Relaxed structures: P-3m1 Ta2C(01-11) on Pm-3m ZrRu(110)

5 cells of Ta2C(01-11) on 6 of ZrRu(110), with [5-4-13] along [2-21]; the film is strained by +2.8% and +0.3% in the plane and −0.8% along its normal. The learned potential PET-MAD placed the film on the substrate, for up to three pairs of terminations. DFT then relaxed up to 6 Å on each side of the interface, with the rest of the substrate held and the rest of the film rigid, and the same atoms of each slab alone.

The interface (25 C, 30 Ru, 50 Ta and 30 Zr atoms), relaxed in r2SCAN+rVV10:
135
Lattice="3.2541 9.204 0 -9.7623 0 0 0 0 34.56" pbc="T T F"
Zr -9.756 0 6.715
Zr -6.502 0 6.715
Zr -3.248 0 6.715
Zr -6.502 4.602 6.715
Zr -3.248 4.602 6.715
Zr 0.007 4.602 6.715
Ru -8.128 2.298 6.963
Ru -4.874 2.298 6.963
Ru -1.62 2.298 6.963
Ru -4.874 6.9 6.963
Ru -1.62 6.9 6.963
Ru 1.634 6.9 6.963
Zr -6.502 2.301 9.03
Zr -3.248 2.301 9.03
Zr 0.006 2.301 9.03
Ru -4.882 4.6 9.05
Ru -1.628 4.6 9.05
Ru 1.627 4.6 9.05
Zr -6.502 6.904 9.03
Zr -3.248 6.904 9.03
Zr 0.006 6.904 9.03
Ru -4.882 9.202 9.05
Ru -1.628 9.202 9.05
Ru 1.626 9.202 9.05
Zr -6.508 0 11.369
Zr -3.254 0 11.369
Zr 0 0 11.369
Ru -8.135 2.301 11.369
Ru -4.881 2.301 11.369
Ru -1.627 2.301 11.369
Zr -6.508 4.602 11.369
Zr -3.254 4.602 11.369
Zr 0 4.602 11.369
Ru -4.881 6.903 11.369
Ru -1.627 6.903 11.369
Ru 1.627 6.903 11.369
Zr -6.495 2.274 13.618
Zr -0.005 2.338 13.613
Ru 1.598 4.63 13.618
Ru -4.859 9.187 13.638
Ru -1.584 0.007 13.662
Zr -3.255 2.3 13.699
Ru -4.907 4.584 13.664
Ru -1.678 4.664 13.658
Zr -6.514 6.9 13.701
Zr -3.271 6.885 13.689
Zr 0.014 6.923 13.652
Ru -1.58 9.157 13.659
Ru -8.158 2.306 15.769
Ru -1.561 2.423 15.82
Zr -6.394 0.018 15.908
Zr -0.116 4.762 15.896
Zr -9.583 0.224 16.037
Ru -4.746 2.181 15.986
Zr -6.651 4.329 15.976
Ru -5.089 6.937 15.957
Zr 0.266 9.104 16.019
Zr -3.519 4.633 16.097
Ru 1.79 6.787 16.067
Ru -1.684 6.943 16.194
Ta -1.935 1.774 18.229
Ta -3.889 7.278 18.226
Ta 0.664 3.519 18.314
C 0.205 1.381 18.386
C -6.931 3.429 18.394
C -4.238 5.125 18.419
Ta -6.426 5.546 18.398
C -1.725 7.018 18.376
C 0.804 8.898 18.385
Ta -1.365 9.16 18.387
Ta 0.444 6.737 18.504
Ta -7.359 1.213 18.561
Ta -4.797 3.049 18.561
Ta -2.068 4.862 18.636
Ta 2.994 8.487 18.658
Ta 0.115 1.623 20.591
Ta -7.039 3.489 20.612
Ta -4.394 5.328 20.6
Ta -1.833 7.161 20.597
Ta 0.754 9.001 20.586
C -7.47 1.325 20.732
C -4.857 3.17 20.748
C 0.349 6.845 20.725
C -2.233 5 20.755
C 2.941 8.68 20.759
Ta -5.281 1.002 20.946
Ta -2.672 2.819 20.94
Ta -0.043 4.675 20.945
Ta -4.615 8.343 20.938
Ta -7.233 6.502 20.952
Ta -7.596 1.53 22.906
Ta -4.993 3.371 22.906
Ta -2.39 5.212 22.906
Ta 0.214 7.052 22.906
Ta 2.817 8.893 22.906
C -5.417 1.191 23.097
C -2.814 3.032 23.097
C -0.21 4.872 23.097
C -7.369 6.713 23.097
C -4.766 8.554 23.097
Ta -3.239 0.854 23.288
Ta -0.636 2.695 23.288
Ta -7.795 4.536 23.288
Ta -5.191 6.376 23.288
Ta -2.588 8.217 23.288
Ta -5.554 1.379 25.266
Ta -2.95 3.219 25.266
Ta -0.347 5.06 25.266
Ta 2.256 6.901 25.266
Ta -4.903 8.742 25.266
C -3.373 1.053 25.452
C -0.77 2.894 25.452
C -7.929 4.735 25.452
C -5.326 6.575 25.452
C -2.722 8.416 25.452
Ta -1.195 0.73 25.567
Ta -8.354 2.571 25.567
Ta -5.751 4.412 25.567
Ta -3.147 6.252 25.567
Ta -0.544 8.093 25.567
Ta -3.443 1.144 27.552
Ta -0.839 2.985 27.552
Ta -7.998 4.825 27.552
Ta -5.395 6.666 27.552
Ta -2.792 8.507 27.552
Ta -8.909 0.597 27.808
Ta -6.306 2.437 27.808
Ta -3.702 4.278 27.808
Ta -1.099 6.119 27.808
Ta 1.504 7.96 27.808
C -1.28 0.85 27.854
C -8.438 2.691 27.854
C -5.835 4.531 27.854
C -3.232 6.372 27.854
C -0.629 8.213 27.854

The strained slab of P-3m1 Ta2C(01-11) alone (25 C and 50 Ta atoms), relaxed in r2SCAN+rVV10:
75
Lattice="3.2541 9.204 0 -9.7623 0 0 0 0 23.04" pbc="T T F"
C 0.266 1.481 6.717
C -6.893 3.321 6.717
C -4.29 5.162 6.717
C -1.687 7.003 6.717
C 0.916 8.844 6.717
Ta -1.887 1.765 6.789
Ta 0.716 3.605 6.789
Ta -6.443 5.446 6.789
Ta -3.839 7.287 6.789
Ta -1.236 9.128 6.789
Ta -7.353 1.208 7.058
Ta -4.749 3.049 7.058
Ta -2.146 4.889 7.058
Ta 0.458 6.73 7.058
Ta -6.702 8.571 7.058
Ta 0.139 1.659 9.018
Ta -7.02 3.5 9.018
Ta -4.417 5.341 9.018
Ta -1.813 7.182 9.018
Ta 0.79 9.023 9.018
C -7.439 1.329 9.177
C -4.836 3.17 9.178
C -2.233 5.011 9.178
C 0.37 6.852 9.178
C 2.974 8.693 9.178
Ta -5.251 0.992 9.374
Ta -2.648 2.833 9.374
Ta -0.044 4.674 9.374
Ta -7.203 6.514 9.374
Ta -4.6 8.355 9.374
Ta -7.582 1.54 11.33
Ta -4.979 3.381 11.33
Ta -2.375 5.222 11.33
Ta 0.228 7.063 11.33
Ta 2.831 8.904 11.33
C -5.403 1.201 11.521
C -2.799 3.042 11.521
C -0.196 4.883 11.521
C -7.355 6.724 11.521
C -4.752 8.565 11.521
Ta -3.225 0.865 11.712
Ta -0.621 2.705 11.712
Ta -7.78 4.546 11.712
Ta -5.177 6.387 11.712
Ta -2.574 8.228 11.712
Ta -5.539 1.389 13.69
Ta -2.936 3.23 13.69
Ta -0.333 5.071 13.69
Ta 2.27 6.911 13.69
Ta -4.889 8.752 13.69
C -3.359 1.064 13.876
C -0.756 2.904 13.876
C -7.915 4.745 13.876
C -5.311 6.586 13.876
C -2.708 8.427 13.876
Ta -1.181 0.741 13.99
Ta -8.34 2.581 13.99
Ta -5.736 4.422 13.99
Ta -3.133 6.263 13.99
Ta -0.53 8.104 13.99
Ta -3.428 1.154 15.976
Ta -0.825 2.995 15.976
Ta -7.984 4.836 15.976
Ta -5.381 6.677 15.976
Ta -2.778 8.518 15.976
Ta -8.895 0.607 16.232
Ta -6.291 2.448 16.232
Ta -3.688 4.289 16.232
Ta -1.085 6.13 16.232
Ta 1.518 7.97 16.232
C -1.265 0.86 16.278
C -8.424 2.701 16.278
C -5.821 4.542 16.278
C -3.218 6.383 16.278
C -0.614 8.223 16.278
